Relaxed structures from a DFT study of gaseous Rh(NMe2)2; name: bis(dimethylamido)rhodium

They can include metastable forms and fragments. An ion may have rearranged or come apart. Learned potentials proposed many of the starting structures.

The neutral form of Rh(NMe2)2 (4 C, 12 H, 2 N and 1 Rh atoms, doublet), relaxed in ωB97X-D3(BJ):
19
pbc="F F F"
Rh 0.224 -0.608 0.567
C -1.542 1.269 1.936
N -1.42 0.019 1.206
C -2.685 -0.387 0.62
H -2.253 1.161 2.776
H -1.91 2.09 1.289
H -0.567 1.565 2.353
H -3.088 0.384 -0.066
H -3.441 -0.56 1.409
H -2.562 -1.325 0.056
C 2.673 0.416 -0.645
N 1.633 -0.598 -0.666
C 1.532 -1.238 -1.966
H 3.662 -0.038 -0.846
H 2.501 1.198 -1.411
H 2.716 0.899 0.343
H 0.725 -1.987 -1.962
H 1.325 -0.505 -2.771
H 2.476 -1.755 -2.219

The cation of Rh(NMe2)2 (4 C, 12 H, 2 N and 1 Rh atoms, charge +1, singlet), relaxed in ωB97X-D3(BJ):
19
pbc="F F F"
Rh 0.346 -0.893 0.821
C -1.345 1.241 1.847
N -1.28 -0.054 1.186
C -2.513 -0.445 0.521
H -2.142 1.219 2.609
H -1.585 2.035 1.12
H -0.389 1.472 2.338
H -2.79 0.296 -0.248
H -3.327 -0.491 1.264
H -2.403 -1.434 0.052
C 2.492 0.496 -0.566
N 1.532 -0.596 -0.588
C 1.322 -1.18 -1.904
H 3.468 0.129 -0.926
H 2.165 1.312 -1.233
H 2.612 0.885 0.455
H 0.597 -2.003 -1.851
H 0.959 -0.416 -2.613
H 2.281 -1.572 -2.284

The anion of Rh(NMe2)2 (4 C, 12 H, 2 N and 1 Rh atoms, charge -1, singlet), relaxed in ωB97X-D3(BJ):
19
pbc="F F F"
Rh 0.003 -0.007 0.007
C -1.769 1.312 2.049
N -1.63 0.333 1.001
C -2.879 -0.355 0.793
H -2.072 0.851 3.021
H -2.546 2.078 1.811
H -0.817 1.84 2.211
H -3.703 0.342 0.503
H -3.229 -0.885 1.712
H -2.778 -1.104 -0.007
C 2.88 0.354 -0.793
N 1.633 -0.34 -0.994
C 1.768 -1.311 -2.05
H 3.71 -0.34 -0.514
H 3.218 0.891 -1.712
H 2.781 1.098 0.013
H 0.818 -1.842 -2.208
H 2.061 -0.842 -3.021
H 2.551 -2.075 -1.824
